Relaxed structures from a DFT study of Cl substituting for Ru at the Σ3 (111)[1-10] symmetric tilt grain boundary in CsCl-type RuAl

They can include metastable forms and reference structures, such as a clean host or a free molecule. Learned potentials proposed many of the starting structures, and made any amorphous part.

A periodic cell (Al56ClRu55), relaxed in r2SCAN with the first 20 atoms held:
112
Lattice="8.4373 0 0 4.2186 7.3069 0 0 0 24.9677" pbc="T T T"
Al 4.219 1.218 0
Al 8.437 1.218 0
Al 6.328 4.871 0
Al 10.547 4.871 0
Ru 2.109 0 1.16
Ru 6.328 0 1.16
Ru 4.219 3.653 1.16
Ru 8.437 3.653 1.16
Al 2.109 2.436 1.958
Al 6.328 2.436 1.958
Al 4.219 6.089 1.958
Al 8.437 6.089 1.958
Al 2.109 2.436 23.01
Al 6.328 2.436 23.01
Al 4.219 6.089 23.01
Al 8.437 6.089 23.01
Ru 2.109 0 23.808
Ru 6.328 0 23.808
Ru 4.219 3.653 23.808
Ru 8.437 3.653 23.808
Ru 4.217 1.216 2.612
Ru 8.438 1.217 2.613
Ru 6.328 4.871 2.613
Ru 10.546 4.87 2.614
Al 4.216 3.652 3.743
Al 8.437 3.652 3.747
Al 6.325 7.304 3.738
Al 10.545 7.304 3.743
Ru 2.107 2.434 4.482
Ru 6.328 2.434 4.479
Ru 4.214 6.085 4.484
Ru 8.436 6.087 4.483
Al 4.22 1.218 5.335
Al 8.434 1.216 5.339
Al 6.326 4.867 5.339
Al 10.543 4.868 5.365
Ru 4.213 3.651 6.231
Ru 8.437 3.653 6.236
Ru 6.328 7.306 6.216
Ru 10.542 7.301 6.23
Al 2.103 2.443 7.102
Al 6.323 2.432 7.087
Al 4.212 6.086 7.104
Al 8.44 6.08 7.103
Ru 4.188 1.201 7.968
Ru 8.447 1.218 7.954
Ru 6.332 4.88 7.955
Ru 10.539 4.867 7.999
Al 6.33 0.015 8.72
Al 4.232 3.649 8.722
Al 6.284 7.282 8.702
Al 8.459 3.667 8.754
Ru 6.38 2.465 9.725
Ru 2.147 2.423 9.822
Ru 4.178 6.066 9.838
Ru 8.445 6.129 9.824
Al 4.412 1.33 10.428
Al 8.406 1.255 10.44
Al 6.343 4.824 10.441
Al 10.509 4.85 10.536
Ru 4.237 3.702 11.333
Ru 10.601 7.298 11.33
Cl 2.567 0.262 11.387
Ru 8.43 3.649 11.376
Al 6.319 2.431 12.41
Al 2.094 2.623 12.591
Al 8.589 5.985 12.594
Al 4.229 6.095 12.578
Ru 6.325 7.306 13.592
Ru 6.333 0.031 13.677
Ru 4.249 3.642 13.68
Ru 8.399 3.632 13.725
Al 4.181 1.195 14.463
Al 8.492 1.183 14.456
Al 6.326 4.938 14.456
Al 10.571 4.886 14.509
Ru 6.336 2.443 15.085
Ru 2.113 2.48 15.182
Ru 4.212 6.085 15.201
Ru 8.476 6.072 15.186
Al 2.121 0.009 16.163
Al 6.339 0.008 16.259
Al 4.23 3.661 16.261
Al 8.445 3.659 16.284
Ru 4.225 1.223 16.996
Ru 8.446 1.225 17.002
Ru 6.338 4.878 17.003
Ru 10.555 4.877 17.037
Al 2.116 2.438 17.867
Al 6.334 2.44 17.852
Al 4.229 6.096 17.868
Al 8.442 6.096 17.867
Ru 2.116 0.004 18.713
Ru 6.333 0.007 18.746
Ru 4.227 3.655 18.747
Ru 8.439 3.655 18.756
Al 4.22 1.218 19.62
Al 8.446 1.217 19.621
Al 6.332 4.879 19.621
Al 10.552 4.875 19.633
Ru 2.113 2.437 20.486
Ru 6.332 2.437 20.483
Ru 4.223 6.09 20.486
Ru 8.441 6.091 20.486
Al 2.113 0.001 21.213
Al 6.331 0.002 21.229
Al 4.223 3.653 21.229
Al 8.439 3.653 21.233
Ru 4.22 1.218 22.353
Ru 8.44 1.217 22.353
Ru 6.329 4.873 22.353
Ru 10.548 4.871 22.354

A periodic cell (Al56ClRu55), relaxed in r2SCAN with the first 20 atoms held:
112
Lattice="8.4373 0 0 4.2186 7.3069 0 0 0 24.9677" pbc="T T T"
Al 4.219 1.218 0
Al 8.437 1.218 0
Al 6.328 4.871 0
Al 10.547 4.871 0
Ru 2.109 0 1.16
Ru 6.328 0 1.16
Ru 4.219 3.653 1.16
Ru 8.437 3.653 1.16
Al 2.109 2.436 1.958
Al 6.328 2.436 1.958
Al 4.219 6.089 1.958
Al 8.437 6.089 1.958
Al 2.109 2.436 23.01
Al 6.328 2.436 23.01
Al 4.219 6.089 23.01
Al 8.437 6.089 23.01
Ru 2.109 0 23.808
Ru 6.328 0 23.808
Ru 4.219 3.653 23.808
Ru 8.437 3.653 23.808
Ru 4.224 1.214 2.603
Ru 8.432 1.214 2.603
Ru 6.328 4.871 2.611
Ru 10.546 4.876 2.604
Al 4.23 3.659 3.75
Al 8.426 3.659 3.75
Al 6.328 7.293 3.751
Al 10.547 7.306 3.769
Ru 2.109 2.435 4.402
Ru 6.328 2.425 4.495
Ru 4.21 6.093 4.496
Ru 8.446 6.094 4.496
Al 6.328 4.871 5.305
Al 4.222 1.216 5.355
Al 8.434 1.216 5.354
Al 10.547 4.875 5.355
Ru 6.328 0.001 6.301
Ru 4.226 3.657 6.252
Ru 8.43 3.657 6.253
Ru 6.328 7.3 6.254
Al 2.109 2.437 6.787
Al 6.328 2.404 7.123
Al 4.19 6.106 7.123
Al 8.466 6.106 7.123
Ru 6.328 4.873 7.902
Ru 4.157 1.254 8.042
Ru 8.499 1.255 8.042
Ru 10.546 4.802 8.041
Al 4.383 3.75 8.746
Al 8.273 3.75 8.747
Al 6.328 7.118 8.749
Al 6.328 0.002 8.78
Cl 2.11 2.439 9.119
Ru 6.328 2.437 9.871
Ru 4.218 6.09 9.868
Ru 8.439 6.09 9.869
Al 6.328 4.873 10.493
Al 4.226 1.213 10.675
Al 8.431 1.213 10.674
Al 10.547 4.88 10.674
Ru 6.328 0.001 11.375
Ru 4.244 3.669 11.384
Ru 8.412 3.669 11.384
Ru 6.329 7.278 11.384
Al 2.109 2.438 12.395
Al 6.328 2.412 12.514
Al 4.198 6.104 12.513
Al 8.458 6.104 12.514
Ru 2.109 0.004 13.698
Ru 6.327 0 13.698
Ru 4.216 3.652 13.697
Ru 8.439 3.652 13.698
Al 4.225 1.214 14.472
Al 8.431 1.215 14.471
Al 6.327 4.873 14.495
Al 10.546 4.879 14.47
Ru 2.109 2.437 15.093
Ru 6.328 2.441 15.134
Ru 4.221 6.088 15.135
Ru 8.434 6.088 15.135
Al 2.109 0.002 16.27
Al 6.328 0.003 16.267
Al 4.218 3.655 16.27
Al 8.438 3.655 16.27
Ru 4.217 1.22 16.998
Ru 8.439 1.219 16.997
Ru 6.328 4.872 17.011
Ru 10.546 4.872 16.997
Al 2.109 2.437 17.86
Al 6.328 2.434 17.868
Al 4.216 6.091 17.868
Al 8.439 6.091 17.868
Ru 2.109 0.002 18.747
Ru 6.327 0.001 18.744
Ru 4.218 3.653 18.747
Ru 8.438 3.653 18.747
Al 4.219 1.217 19.623
Al 8.437 1.217 19.623
Al 6.328 4.871 19.629
Al 10.546 4.872 19.622
Ru 2.109 2.435 20.487
Ru 6.328 2.434 20.489
Ru 4.218 6.088 20.489
Ru 8.437 6.088 20.49
Al 2.109 0 21.228
Al 4.218 3.652 21.228
Al 8.438 3.652 21.228
Al 10.546 7.306 21.226
Ru 4.218 1.218 22.359
Ru 8.437 1.217 22.358
Ru 6.328 4.871 22.359
Ru 10.547 4.871 22.358

A slab (Al56ClRu55, net moment 7.3 μB), relaxed in r2SCAN with the first 20 atoms held:
112
Lattice="8.4373 0 0 4.2186 7.3069 0 0 0 36.33" pbc="T T F"
Al 2.105 2.441 15.773
Al 6.323 2.441 15.773
Al 4.214 6.095 15.773
Al 8.433 6.095 15.773
Ru 2.105 0.006 16.574
Ru 6.323 0.006 16.574
Ru 4.214 3.659 16.574
Ru 8.433 3.659 16.574
Al 4.214 1.224 17.731
Al 8.433 1.224 17.731
Al 6.323 4.877 17.731
Al 10.542 4.877 17.731
Ru 2.105 0.006 18.892
Ru 6.323 0.006 18.892
Ru 4.214 3.659 18.892
Ru 8.433 3.659 18.892
Al 2.105 2.441 19.678
Al 6.323 2.441 19.678
Al 4.214 6.095 19.678
Al 8.433 6.095 19.678
Ru 8.34 3.578 6.542
Ru 6.369 0.087 6.561
Ru 4.239 3.653 6.585
Al 4.102 1.141 7.23
Al 8.621 1.129 7.199
Al 10.469 4.886 7.157
Al 6.337 5.036 7.224
Ru 6.338 2.437 7.829
Ru 2.129 2.522 7.948
Ru 4.131 6.037 7.931
Ru 8.472 6.079 7.983
Al 2.102 0.009 8.87
Al 6.31 0.021 9.017
Al 4.237 3.645 9.033
Al 8.423 3.663 9.004
Ru 8.449 1.214 9.735
Ru 4.195 1.216 9.763
Ru 6.321 4.899 9.754
Ru 10.544 4.878 9.787
Al 2.1 2.442 10.625
Al 6.326 2.441 10.601
Al 4.213 6.099 10.622
Al 8.432 6.095 10.633
Ru 2.103 0.006 11.454
Ru 6.324 0.009 11.494
Ru 4.216 3.659 11.5
Ru 8.43 3.657 11.49
Al 4.208 1.221 12.383
Al 8.438 1.222 12.371
Al 6.324 4.884 12.38
Al 10.54 4.878 12.386
Ru 2.104 2.442 13.243
Ru 6.324 2.442 13.232
Ru 4.213 6.096 13.242
Ru 8.432 6.096 13.245
Al 2.103 0.006 13.965
Al 6.324 0.009 13.985
Al 4.216 3.659 13.988
Al 8.431 3.658 13.983
Ru 4.212 1.224 15.112
Ru 8.433 1.224 15.111
Ru 6.323 4.879 15.112
Ru 10.542 4.877 15.112
Ru 8.435 1.223 20.35
Ru 4.212 1.222 20.355
Ru 6.325 4.881 20.355
Ru 10.54 4.879 20.359
Al 2.106 0.004 21.491
Al 6.322 0.004 21.482
Al 4.214 3.659 21.479
Al 8.432 3.66 21.483
Ru 2.105 2.44 22.214
Ru 6.322 2.442 22.206
Ru 4.214 6.095 22.214
Ru 8.432 6.095 22.224
Al 4.214 1.223 23.081
Al 8.43 1.225 23.061
Al 6.324 4.877 23.081
Al 10.543 4.876 23.085
Ru 2.103 0.007 23.998
Ru 6.322 0.003 23.979
Ru 4.215 3.659 23.97
Ru 8.434 3.662 23.979
Al 6.319 2.444 24.786
Al 2.113 2.452 24.808
Al 4.209 6.082 24.809
Al 8.435 6.093 24.848
Ru 4.216 1.215 25.697
Ru 8.434 1.222 25.659
Ru 6.332 4.878 25.696
Ru 10.536 4.879 25.703
Al 4.208 3.662 26.542
Al 2.112 0 26.605
Al 8.438 3.667 26.562
Al 10.537 7.302 26.562
Ru 6.321 2.442 27.342
Ru 2.109 2.429 27.381
Ru 4.225 6.095 27.382
Ru 8.42 6.101 27.491
Al 8.444 1.216 28.184
Al 4.204 1.21 28.264
Al 6.329 4.89 28.264
Al 10.554 4.869 28.264
Ru 6.368 0.037 29.14
Ru 4.247 3.638 29.125
Ru 8.428 3.603 29.14
Ru 2.011 0.057 29.29
Al 6.309 2.447 29.825
Al 2.142 2.518 29.84
Al 4.163 6.02 29.84
Al 8.568 6.017 29.933
Cl 7.246 6.777 31.538

A slab (Al56ClRu55, net moment 6.3 μB), relaxed in r2SCAN with the first 20 atoms held:
112
Lattice="8.4373 0 0 4.2186 7.3069 0 0 0 36.33" pbc="T T F"
Al 2.105 2.441 15.773
Al 6.323 2.441 15.773
Al 4.214 6.095 15.773
Al 8.433 6.095 15.773
Ru 2.105 0.006 16.574
Ru 6.323 0.006 16.574
Ru 4.214 3.659 16.574
Ru 8.433 3.659 16.574
Al 4.214 1.224 17.731
Al 8.433 1.224 17.731
Al 6.323 4.877 17.731
Al 10.542 4.877 17.731
Ru 2.105 0.006 18.892
Ru 6.323 0.006 18.892
Ru 4.214 3.659 18.892
Ru 8.433 3.659 18.892
Al 2.105 2.441 19.678
Al 6.323 2.441 19.678
Al 4.214 6.095 19.678
Al 8.433 6.095 19.678
Cl 6.326 4.322 4.987
Ru 4.393 3.629 6.473
Ru 8.258 3.636 6.472
Ru 10.543 7.277 6.616
Al 10.544 4.712 7.13
Al 6.322 5.139 7.247
Al 4.099 1.201 7.25
Al 8.547 1.207 7.251
Ru 6.322 2.469 7.853
Ru 4.103 6.081 7.942
Ru 8.545 6.079 7.941
Ru 2.106 2.453 8.005
Al 2.105 0.01 8.879
Al 4.197 3.647 8.977
Al 8.449 3.645 8.976
Al 6.323 0.053 9.056
Ru 6.324 4.893 9.729
Ru 4.205 1.219 9.773
Ru 8.443 1.219 9.774
Ru 10.542 4.886 9.784
Al 2.105 2.445 10.634
Al 6.324 2.451 10.609
Al 4.218 6.094 10.621
Al 8.429 6.094 10.621
Ru 2.105 0.004 11.455
Ru 6.324 0.005 11.511
Ru 4.214 3.661 11.483
Ru 8.433 3.661 11.483
Al 4.207 1.224 12.387
Al 8.44 1.224 12.388
Al 6.324 4.882 12.365
Al 10.542 4.873 12.385
Ru 2.105 2.44 13.247
Ru 6.323 2.444 13.234
Ru 4.215 6.094 13.243
Ru 8.432 6.094 13.243
Al 2.105 0.003 13.966
Al 6.324 0.008 13.993
Al 4.216 3.659 13.98
Al 8.431 3.659 13.98
Ru 4.213 1.224 15.111
Ru 8.433 1.224 15.112
Ru 6.324 4.877 15.11
Ru 10.542 4.878 15.114
Ru 4.214 1.224 20.355
Ru 8.433 1.224 20.354
Ru 6.324 4.878 20.354
Ru 10.542 4.877 20.354
Al 2.105 0.005 21.484
Al 6.323 0.005 21.483
Al 4.214 3.659 21.484
Al 8.432 3.659 21.484
Ru 2.105 2.441 22.214
Ru 6.323 2.441 22.214
Ru 4.214 6.094 22.214
Ru 8.433 6.094 22.214
Al 4.214 1.223 23.08
Al 8.433 1.223 23.08
Al 6.323 4.877 23.08
Al 10.542 4.877 23.08
Ru 2.105 0.005 23.98
Ru 6.323 0.006 23.98
Ru 4.214 3.659 23.98
Ru 8.433 3.659 23.98
Al 2.105 2.441 24.809
Al 6.323 2.441 24.809
Al 4.214 6.094 24.809
Al 8.433 6.094 24.809
Ru 4.214 1.222 25.696
Ru 8.433 1.222 25.696
Ru 6.323 4.876 25.696
Ru 10.542 4.876 25.696
Al 2.105 0.004 26.571
Al 6.323 0.004 26.571
Al 4.214 3.658 26.571
Al 8.433 3.658 26.571
Ru 2.105 2.439 27.387
Ru 6.323 2.439 27.387
Ru 4.214 6.093 27.387
Ru 8.433 6.093 27.387
Al 4.214 1.222 28.25
Al 8.433 1.222 28.25
Al 6.323 4.875 28.25
Al 10.542 4.875 28.25
Ru 2.105 0.004 29.177
Ru 6.323 0.004 29.177
Ru 4.214 3.657 29.177
Ru 8.433 3.657 29.177
Al 2.105 2.438 29.837
Al 6.323 2.438 29.837
Al 4.214 6.091 29.837
Al 8.433 6.091 29.837
